Relaxed surfaces of Th3As4 (I-43d)

Miller indices refer to the conventional cell with roughly a = 8.8 Å. A slab's termination, or an adsorbate's site, needn't be the most stable one. Unless it was free, the lattice is the bulk crystal's, which may come from another functional.

A (431) slab (48 As and 36 Th atoms), relaxed in r2SCAN+rVV10 with the first 34 atoms held:
84
Lattice="7.683 0 0 2.561 26.1172 0 0 0 28.2897" pbc="T T F"
Th 5.762 7.534 11.997
As 7.282 10.14 12.16
As 4.721 4.739 12.485
Th 4.482 1.632 12.649
Th 4.482 11.426 12.649
Th 7.043 23.606 12.867
As 0.88 6.625 13.03
Th 8.323 12.933 13.084
Th 5.762 16.198 13.084
As 3.763 18.583 13.302
As 7.604 18.583 13.302
As 3.441 14.282 13.355
As 3.441 8.726 13.52
As 4.721 21.785 13.52
Th 0.64 0.502 13.737
As 2.16 3.109 13.9
As 9.843 23.825 14.225
Th 7.043 4.395 14.389
Th 9.604 20.718 14.389
Th 1.921 16.574 14.607
Th 3.201 5.901 14.824
Th 8.323 9.166 14.824
As 6.002 25.71 14.769
As 2.482 11.552 15.042
As 6.324 11.552 15.042
As 6.002 7.251 15.095
As 6.002 1.695 15.26
As 7.282 14.753 15.26
Th 5.762 19.588 15.477
As 7.282 22.194 15.639
As 4.721 16.793 15.965
Th 4.482 13.686 16.129
Th 4.482 23.48 16.129
Th 4.482 9.543 16.346
As 6.177 1.845 8.084
As 9.742 24.253 8.645
Th 8.53 21.662 8.793
As 7.542 18.715 8.927
Th 7.194 25.694 9.28
Th 6.878 16.007 9.429
As 3.43 20.656 9.536
Th 0.573 0.878 9.695
Th 5.655 4.241 9.651
As 3.237 2.322 9.805
As 7.594 6.459 9.839
As 3.772 6.745 9.901
As 6.116 22.84 9.915
As 4.507 17.072 10.332
Th 3.282 14.382 10.525
As 2.377 11.672 10.682
Th 1.804 8.547 10.912
Th 1.942 18.595 11.018
Th 1.981 4.618 11.147
As 6.016 13.623 11.076
Th 5.741 20.013 11.181
Th 3.278 23.254 11.262
As 5.094 25.618 11.54
As 8.9 25.627 11.625
As 7.272 2.794 11.709
As 8.598 15.77 11.693
As 8.562 21.334 11.665
As 8.583 18.589 16.449
Th 3.256 2.084 16.562
Th 8.33 24.903 16.792
As 0.879 0.222 16.869
As 1.25 4.432 16.896
As 2.258 7.843 16.939
As 3.418 20.658 16.874
As 5.14 4.613 16.971
Th 8.043 12.5 17.195
As 2.071 15.054 17.527
Th 7.276 6.69 17.611
As 7.037 9.631 17.787
Th 7.066 16.413 17.786
Th 6.951 2.413 17.858
Th 3.221 17.93 18.249
Th 8.301 21.029 18.258
As 2.459 23.355 18.492
As 5.964 13.835 18.589
As 6.327 23.268 18.566
As 4.764 0.849 18.652
As 5.926 19.037 18.717
Th 4.318 21.484 19.529
As 2.207 19.598 20.269

A (310) slab (64 As and 48 Th atoms), relaxed in r2SCAN+rVV10 with the first 50 atoms held:
112
Lattice="14.7119 0 0 5.3498 16.9174 0 0 0 26.8418" pbc="T T F"
Th 6.353 2.643 11.93
Th 3.678 5.815 11.93
Th 9.028 11.102 11.93
Th 6.353 14.274 11.93
As 12.328 4.678 12.018
As 15.003 13.137 12.018
As 1.128 0.371 12.105
As 8.484 0.371 12.105
As 3.803 8.83 12.105
As 11.159 8.83 12.105
Th 15.046 3.383 12.281
Th 17.721 11.842 12.281
As 12.665 1.375 12.457
As 3.302 2.88 12.543
As 6.646 5.604 12.457
As 15.339 9.834 12.457
As 5.977 11.339 12.543
As 9.321 14.063 12.457
Th 9.696 6.238 12.631
Th 13.709 7.296 12.631
Th 12.371 14.697 12.631
Th 16.384 15.754 12.631
As 8.985 3.41 13.421
As 11.66 11.868 13.421
Th 3.678 0 13.683
Th 6.353 8.459 13.683
As 16.008 5.841 13.946
As 18.683 14.3 13.946
Th 14.377 0.106 14.735
Th 11.703 3.278 14.735
Th 17.052 8.564 14.735
Th 14.377 11.736 14.735
As 5.641 2.141 14.824
As 8.316 10.599 14.824
As 4.472 6.292 14.91
As 11.828 6.292 14.91
As 7.147 14.751 14.91
As 14.503 14.751 14.91
Th 8.359 0.846 15.086
Th 11.034 9.305 15.086
As 11.327 0.343 15.349
As 14.671 3.067 15.262
As 8.652 7.296 15.262
As 14.002 8.801 15.349
As 17.346 11.526 15.262
As 11.327 15.755 15.262
Th 3.009 3.701 15.437
Th 7.022 4.758 15.437
Th 5.684 12.159 15.437
Th 9.696 13.217 15.437
As 10.22 16.727 7.944
As 12.133 2.545 8.445
Th 2.522 4.996 8.466
As 14.85 11.002 8.464
Th 5.132 13.48 8.465
As 4.289 7.279 8.967
As 6.783 15.697 9.064
As 15.375 2.904 9.172
As 17.961 11.408 9.167
As 7.716 2.887 9.306
Th 13.066 5.071 9.287
As 10.395 11.286 9.262
Th 15.704 13.618 9.289
Th 12.811 16.875 9.276
Th 10.459 8.437 9.371
Th 9.673 14.302 9.45
As 9.993 5.58 9.603
Th 6.971 5.714 9.579
As 13.325 8.097 9.55
As 7.309 12.23 9.629
As 15.909 16.577 9.554
As 4.657 3.79 9.682
As 12.672 13.979 9.66
Th 13.613 0.447 9.805
Th 3.051 1.188 9.831
Th 16.307 8.903 9.803
Th 5.552 9.815 10.003
As 15.689 6.021 10.614
As 18.319 14.48 10.64
Th 10.302 2.558 10.692
Th 13.012 11.067 10.707
As 7.914 8.363 10.968
As 10.634 16.788 11.266
As 2.372 0.853 16.491
Th 14.426 5.996 16.506
As 5.059 9.288 16.458
Th 17.023 14.494 16.641
As 9.274 3.263 16.696
As 11.94 11.722 16.704
Th 5.188 0.794 17.401
Th 7.916 9.273 17.404
Th 10.196 5.908 17.456
Th 12.922 14.384 17.481
As 7.786 12.194 17.644
As 5.115 3.743 17.653
Th 4.372 6.536 17.803
As 16.279 8.206 17.813
As 15.19 12.267 17.845
Th 7.037 14.996 17.806
As 19.034 16.707 17.783
As 12.548 3.985 17.947
Th 10.996 1.326 18.038
Th 15.018 2.395 18
As 1.916 4.745 18.036
Th 13.627 9.799 18.022
Th 17.709 10.803 17.982
As 10.942 8.654 18.098
As 4.578 13.173 18.056
As 8.15 0.432 18.187
As 7.321 6.455 18.174
As 9.975 14.918 18.194
As 15.155 15.686 18.936
